Relaxed structures from a DFT study of an O vacancy near the interface of amorphous HfO2 on amorphous InGaZn4O7

They can include metastable forms and reference structures, such as a clean host or a free molecule. Learned potentials proposed many of the starting structures, and made any amorphous part.

A periodic cell (Ga22Hf80In22O313Zn88, charge +1, net moment 1 μB), relaxed in HSE06:
525
Lattice="11 11 0 -11 11 0 0 0 26.5684" pbc="T T T"
O -6.618 8.604 0.139
O 4.409 8.609 0.088
O -0.044 7.104 0.548
O -0.045 18.095 0.53
O 2.958 6.475 0.642
O 2.944 17.475 0.633
In 1.473 13.502 0.835
In 1.493 2.492 0.875
O -4.23 8.954 0.911
O 6.798 8.963 0.889
O -1.285 9.488 0.885
O -1.257 20.471 0.9
Zn 0.162 10.775 1.041
Zn -3.646 7.087 1.103
Zn -3.677 18.087 1.065
Zn 0.184 21.775 1.064
O -4.831 5.535 1.312
O -4.832 16.529 1.31
Zn -8.156 8.362 1.416
Zn 2.865 8.375 1.364
Zn -5.128 12.77 1.44
Zn 5.926 12.785 1.391
O 1.282 15.463 1.445
O 1.321 4.466 1.472
O 1.867 9.96 1.494
In 8.015 10.507 1.531
O 5.177 10.974 1.475
O -9.16 9.936 1.613
In -3.02 10.493 1.567
O -5.872 10.955 1.553
Zn 4.412 6.001 1.943
Zn 4.419 17.032 1.934
O -0.121 1.579 2.025
O -0.133 12.567 2.015
Zn 3.339 11.062 2.134
Zn -0.81 7.915 2.189
Zn -0.812 18.88 2.163
Zn -7.697 11.04 2.257
O -3.192 12.408 2.298
O 7.831 12.422 2.257
O 2.636 12.853 2.45
Zn -5.459 9.119 2.484
Zn 5.552 9.195 2.454
O -8.393 12.851 2.535
O -5.632 14.236 2.581
O 5.432 14.179 2.611
Ga -1.694 2.36 2.737
O -2.105 4.122 2.679
Zn -4.086 4.36 2.698
O -2.12 15.084 2.691
Zn -4.098 15.352 2.702
O -2.557 18.183 2.749
O -2.558 7.243 2.782
O 4.27 7.83 2.804
Ga -1.7 13.326 2.764
O -6.785 7.807 2.875
Zn 1.492 5.188 3.216
Zn 1.49 16.163 3.182
O 3.47 5.465 3.64
O -3.97 9.933 3.581
O 7.095 9.953 3.555
O 3.472 16.397 3.563
O 0.135 6.515 3.671
Zn 0.997 12.816 3.699
In 3.745 14.19 3.715
O 0.117 17.502 3.652
Zn 0.959 1.867 3.775
In -7.268 14.216 3.761
O -0.712 9.162 3.938
O 4.04 10.553 3.976
O -0.794 20.15 4.006
In -1.965 5.702 4.117
O -7.073 10.599 4.133
In -1.943 16.651 4.114
Zn 8.167 8.535 4.267
Zn -2.782 8.661 4.423
Zn -5.24 11.176 4.424
Zn 5.824 11.242 4.381
O 1.728 14.507 4.391
O -1.062 1.877 4.477
O 1.73 3.553 4.451
Ga 3.73 7.145 4.495
O -1.035 12.854 4.502
O -3.921 4.876 4.619
O -3.91 15.884 4.627
Ga 3.629 18.02 4.567
O 2.242 8.345 4.666
Zn -0.863 10.926 4.735
O 2.176 19.331 4.663
Ga 0.44 7.946 4.796
Zn 10.136 10.935 4.757
Ga 0.382 18.93 4.792
O -5.957 13.077 5.038
O 1.322 11.306 5.096
O 5.002 13.059 5.061
Ga 2.794 10.056 5.17
O -9.799 11.282 5.241
Ga -8.325 10.026 5.263
Zn -4.618 14.368 5.504
Zn 6.334 14.373 5.494
O -2.751 7.19 5.674
O -5.985 7.396 5.716
O 5.096 7.42 5.676
O -2.68 18.193 5.656
O -0.988 4.959 5.848
O -0.958 15.926 5.849
Zn 1.003 4.676 5.93
Zn 1.042 15.626 5.869
Zn -1.464 3.063 6.07
Zn -4.491 6.153 6.071
O -2.118 10.419 6.121
Zn -1.435 14.02 6.102
O 2.435 16.976 6.15
Zn -4.472 17.14 6.098
O 6.165 10.867 6.343
O 2.261 6.025 6.449
O -5.028 10.82 6.425
O 9.306 10.772 6.488
O 0.041 7.931 6.581
O 0.178 18.857 6.635
Ga 1.214 12.34 6.65
Ga 1.118 1.328 6.804
Zn -5.65 8.941 6.829
Zn 5.414 9.019 6.753
Zn 4.709 12.245 6.791
Zn -6.308 12.351 6.774
O -3.239 13.407 6.75
O 7.761 13.476 6.773
O 0.4 2.983 6.931
O 3.465 9.692 6.87
O 0.465 13.975 6.915
O -5.648 15.506 6.908
O 5.378 15.539 6.9
O -7.848 9.404 7.001
Ga -3.341 11.492 6.96
Ga 7.753 11.582 7.028
In -1.554 6.562 7.318
In -1.544 17.519 7.318
Zn 2.129 18.59 7.302
Zn -0.832 9.569 7.371
O -8.133 12.101 7.37
O 2.865 12.201 7.443
Zn 3.693 5.282 7.509
Zn 3.702 16.261 7.48
Zn -0.727 20.449 7.463
Zn 1.841 7.501 7.697
O 0.132 11.287 7.708
O -3.35 5.541 8.017
O -3.383 16.541 7.974
O -4.737 8.321 8.437
O 6.338 8.351 8.369
In -4.422 14.671 8.446
In 6.602 14.684 8.423
Ga 2.702 10.467 8.469
Ga -8.297 10.551 8.491
O -5.758 13.018 8.527
O 5.255 13.047 8.502
Zn 0.653 3.887 8.734
O -0.28 5.602 8.717
Zn 0.641 14.881 8.704
O -0.35 16.536 8.716
O 0.876 20.965 8.663
O -1.614 8.401 8.763
O 1.492 9.083 8.813
O -3.32 11.25 8.765
O 7.628 11.284 8.812
O 3.358 17.951 8.757
O -1.655 19.347 8.804
O 2.621 4.155 8.946
O 3.503 6.898 8.901
O 2.602 15.17 8.907
Zn 3.328 13.37 9.192
Zn -7.61 13.425 9.3
Ga 0.356 0.845 9.445
Ga 0.267 11.925 9.438
Zn 4.628 8.369 9.475
In -4.232 6.493 9.632
O -6.851 10.214 9.64
O 4.213 10.27 9.63
Zn -5.263 11.524 9.65
In -4.236 17.484 9.614
Zn -6.424 8.289 9.67
Zn 5.732 11.608 9.694
O -0.267 2.534 9.771
In -3.283 9.352 9.844
In 7.639 9.375 9.835
O 2.058 11.757 9.841
O -0.291 13.593 9.813
O -8.843 11.908 9.899
O -5.609 15.915 10.048
O 5.328 15.979 10.035
In -0.047 8.962 10.294
O -0.876 10.895 10.379
O 10.033 11.004 10.389
Zn -2.722 12.37 10.43
Zn 8.292 12.389 10.434
O -3.582 14.155 10.4
O 7.357 14.157 10.407
In 3.271 16.577 10.411
Ga -0.696 16.977 10.433
In -0.204 20.043 10.377
In 3.336 5.522 10.483
Ga -0.698 5.942 10.453
O -2.536 6.126 10.881
O 6.077 8.008 10.869
O -4.757 8.055 10.938
O -2.538 17.155 10.881
O 0.563 18.23 10.903
O 0.562 7.139 11.036
O 4.071 13.134 11.033
O -4.069 11.018 11.111
O -6.828 13.123 11.105
O 6.915 11.027 11.154
Zn -5.357 14.387 11.405
Zn 5.553 14.418 11.353
O -1.997 8.884 11.504
O 8.909 8.928 11.519
In 3.328 10.994 11.544
Zn -2.546 4.276 11.638
O -7.252 7.345 11.558
In -7.664 11.039 11.577
Zn -2.516 15.305 11.627
Zn -0.21 2.618 11.731
O -0.543 4.554 11.679
O -0.499 15.616 11.687
Zn -0.225 13.655 11.763
O 1.595 9.815 11.934
O -9.468 9.898 11.869
O 2.323 4.623 12.093
O 3.728 6.924 12.098
O 2.42 15.732 12.141
Zn 2.029 19.048 12.085
Zn 2.06 7.963 12.173
Zn -1.549 10.647 12.246
Zn 9.34 10.705 12.282
O -1.899 12.63 12.3
O 9.078 12.674 12.321
Zn -8.223 13.706 12.419
Zn 2.762 13.714 12.392
Zn -2.716 7.41 12.527
Ga -5.822 8.033 12.584
Ga 5.178 7.968 12.591
O 4.714 9.747 12.593
O -6.258 9.832 12.613
Zn -2.686 18.407 12.559
O 1.034 1.874 12.973
Zn -4.591 10.841 12.964
Zn 6.353 10.819 12.987
O 1.043 12.871 12.954
Zn 0.57 5.443 13.066
Zn 0.589 16.476 13.099
O 5.154 15.017 13.191
O -5.834 15.052 13.193
O -4.48 7.031 13.415
O 6.565 7.057 13.427
O 3.759 11.948 13.446
O -7.31 11.991 13.488
O -2.789 15.134 13.544
O -2.807 4.137 13.562
Zn 3.5 5.149 13.639
Zn -9.978 10.915 13.697
Zn 1.053 10.867 13.694
O 1.441 18.174 13.687
O 1.385 7.125 13.775
O 6.559 12.64 13.843
O -4.442 12.664 13.797
Zn 3.5 15.985 13.793
O -1.468 6.68 13.881
O -0.791 9.993 13.892
Ga -2.708 13.307 13.871
Ga 8.278 13.316 13.899
O -1.411 17.681 13.868
O -0.807 21.004 13.865
Zn -4.497 5.104 13.97
Zn -4.481 16.117 13.98
Zn -0.263 8.128 14.327
O -3.822 9.597 14.277
O 7.172 9.615 14.307
Zn -0.237 19.157 14.316
O 2.965 3.249 14.421
O 2.936 14.159 14.411
O -0.071 4.288 14.635
O -6.501 8.172 14.619
Zn -6.934 10.303 14.609
Zn 4.078 10.262 14.613
O -0.059 15.293 14.628
O 4.526 8.211 14.732
Hf 4.813 13.222 14.708
Hf -6.186 13.276 14.688
O -8.822 9.749 14.867
O 2.193 9.73 14.886
Hf 1.145 2.722 14.985
Hf 1.102 13.681 14.99
O 9.311 12.54 15.203
O -1.667 12.562 15.188
Hf -1.723 5.28 15.345
Hf 2.573 7.728 15.42
Hf -2.252 10.334 15.382
Hf 8.753 10.338 15.397
Hf -1.709 16.285 15.352
Hf 2.574 18.732 15.384
O 3.106 5.779 15.458
Hf -4.484 7.855 15.51
Hf 6.518 7.867 15.54
O 3.047 16.763 15.492
O -3.735 5.907 15.615
O 0.974 11.841 15.578
O -10.015 11.886 15.597
O -3.717 16.919 15.615
O -6.23 11.712 16.009
O 4.771 11.682 16.031
O 5.057 14.782 16.048
O -2.534 8.357 16.112
O -5.893 14.787 16.054
O 0.646 18.903 16.11
O -2.511 19.359 16.118
O -2.816 3.772 16.222
O 0.64 7.965 16.155
O -2.8 14.783 16.225
O -3.462 11.486 16.532
O -0.761 10.006 16.638
O 7.553 11.461 16.58
O -0.709 20.989 16.601
O 1.819 3.335 16.815
O 1.804 14.306 16.802
Hf -9.668 10.3 16.861
Hf 1.304 10.273 16.866
O -5.62 6.588 16.996
O 5.394 6.578 17.018
O -5.155 9.123 16.958
O 5.883 9.107 17.025
Hf 3.382 4.644 17.132
O -1.183 6.036 17.133
O -8.083 8.772 17.145
O -1.177 17.032 17.137
O 2.899 8.772 17.188
Hf -2.27 13.089 17.225
Hf 8.737 13.09 17.227
Hf 3.353 15.628 17.18
Hf -4.413 4.716 17.37
Hf -4.403 15.731 17.376
Hf -0.904 8.04 17.473
Hf -0.871 19.038 17.463
Hf -5.152 11.084 17.653
Hf 5.851 11.072 17.684
O -0.763 3.512 18.057
O -9.051 11.72 18.075
O 1.926 11.703 18.069
O -0.759 14.516 18.058
Hf -6.522 7.932 18.171
Hf 4.473 7.929 18.186
O -0.855 1.026 18.295
O 2.979 6.234 18.327
O -0.856 12.042 18.297
O -3.759 13.876 18.326
O 7.232 13.853 18.322
O 2.988 17.245 18.354
Hf 0.9 2.315 18.513
Hf 0.892 13.303 18.515
O -6.116 15.274 18.503
O 4.882 15.266 18.509
O 0.325 9.395 18.647
O 0.383 20.375 18.614
O -3.332 5.795 18.732
O -3.318 16.828 18.749
O -2.258 8.665 18.917
O -6.265 9.885 18.948
O -2.219 19.661 18.919
O 4.722 9.88 18.97
O -3.509 11.292 18.995
O 7.473 11.27 19.037
O 2.313 3.804 19.211
Hf -1.463 5.099 19.19
O -5.911 12.491 19.2
O 5.083 12.484 19.217
O 2.322 14.811 19.183
Hf -1.446 16.102 19.191
O 0.298 6.863 19.336
O 0.296 17.849 19.327
Hf -1.646 10.605 19.564
Hf 9.341 10.61 19.572
O -5.369 7.441 19.831
O 5.628 7.42 19.829
Hf 1.84 5.678 20.085
Hf -6.82 14.23 20.083
Hf 4.181 14.22 20.096
Hf 1.837 16.675 20.098
Hf -3.344 7.701 20.308
Hf 7.662 7.671 20.273
Hf -3.804 12.981 20.309
Hf 7.194 12.979 20.321
O -2.358 3.624 20.371
Hf 1.059 8.763 20.376
O -2.357 14.626 20.377
Hf 1.064 19.767 20.368
O 0.62 1.999 20.515
Hf -6.652 10.969 20.541
O 0.622 12.995 20.516
O 2.743 7.565 20.633
O -8.609 10.307 20.56
O 2.387 10.306 20.57
Hf 4.346 10.961 20.563
O -0.069 4.673 20.728
O -0.06 15.666 20.727
O 2.731 18.562 20.662
O -2.03 12.113 20.842
O 8.973 12.118 20.849
O -2.03 6.398 20.923
O -2.018 17.393 20.926
O -0.135 21.331 21.036
O -0.134 10.333 21.052
O -5.112 14.404 21.106
O 5.888 14.407 21.108
O 3.563 4.988 21.187
O -7.678 12.662 21.166
O 3.32 12.659 21.178
O 3.551 15.967 21.195
O -2.654 9.51 21.283
O 8.342 9.505 21.281
O -4.852 11.511 21.421
O 6.147 11.512 21.437
Hf -0.998 2.732 21.57
Hf -1.001 13.724 21.567
Hf -6.314 7.386 21.67
Hf 4.689 7.37 21.664
Hf -9.426 11.714 21.827
Hf 1.57 11.708 21.837
O -6.301 9.446 21.885
O 4.715 9.427 21.887
O -0.056 7.979 22.065
O 6.713 7.96 22.14
O -0.049 18.968 22.055
O -4.302 7.994 22.169
O 1.393 5.932 22.31
O 1.394 16.919 22.315
Hf -0.785 5.886 22.455
Hf -0.787 16.881 22.459
O -5.26 5.884 22.633
O 5.733 5.872 22.648
Hf -4.435 10.046 22.727
Hf 6.607 10.015 22.69
O -3.16 13.519 22.669
O 7.844 13.53 22.657
Hf -1.13 9.858 22.846
Hf -1.111 20.844 22.839
O -0.155 1.154 22.941
O -0.17 12.14 22.942
O 1.734 3.257 22.986
O -9.406 9.719 22.988
O 1.627 9.714 23.002
O 1.719 14.236 22.958
Hf -4.467 15.054 22.966
Hf 6.534 15.069 22.965
Hf 2.954 4.682 23.137
Hf 2.94 15.657 23.139
O -0.707 3.939 23.193
O -0.711 14.929 23.189
O -2.734 5.487 23.429
O 3.555 7.255 23.353
O -2.732 16.472 23.422
O 3.565 18.284 23.357
Hf 1.537 18.698 23.442
Hf 1.526 7.702 23.456
O 8.286 10.87 23.544
O -2.734 10.874 23.562
O -6.386 14.476 23.636
O 4.615 14.478 23.625
O -2.174 8.267 23.791
O -8.631 11.983 23.765
O 2.358 11.984 23.776
O -2.158 19.249 23.77
Hf -3.894 7.076 24.094
Hf -3.89 18.062 24.079
O -5.284 11.58 24.228
O 5.728 11.594 24.233
Hf 0.535 2.466 24.498
O -0.044 6.716 24.471
O -4.972 8.882 24.51
O 6.074 8.884 24.474
Hf 0.528 13.455 24.484
O -0.035 17.713 24.466
Hf 7.759 12.498 24.623
O -0.22 9.659 24.735
Hf -3.255 12.495 24.654
O -0.231 20.665 24.738
Hf 4.057 12.877 24.847
O 2.463 16.678 24.846
Zn -1.868 4.135 24.885
O 2.457 5.659 24.864
Hf -6.95 12.874 24.852
Zn -1.871 15.123 24.882
Hf -9.172 10.43 24.969
Hf 1.839 10.424 24.987
O -3.827 14.564 24.96
O 7.176 14.567 24.953
O -1.461 2.095 25.096
O -1.469 13.083 25.104
O -5.407 6.115 25.248
O 5.602 6.111 25.251
O 2.15 8.404 25.271
O 2.147 19.418 25.26
Hf 3.908 7.144 25.449
Hf -7.093 7.164 25.455
O 2.388 2.88 25.613
Hf -1.147 8.085 25.639
O 2.388 13.903 25.58
Hf -1.144 19.08 25.626
O -0.021 4.103 25.737
O 3.664 11.016 25.742
O -0.022 15.096 25.718
O -7.35 11.01 25.751
O -2.808 6.99 25.906
O -2.802 17.982 25.89
Hf 5.569 10.181 26.026
O 0.818 11.872 26.043
O 0.823 0.859 26.055
Hf -5.461 10.173 26.07
Zn 5.904 15.398 26.247
O -3.741 11.375 26.319
O 7.298 11.374 26.286
Zn -5.098 15.382 26.252
Hf 1.091 5.624 26.403
O -5.893 13.58 26.375
O 5.098 13.606 26.369
Hf 1.091 16.623 26.376
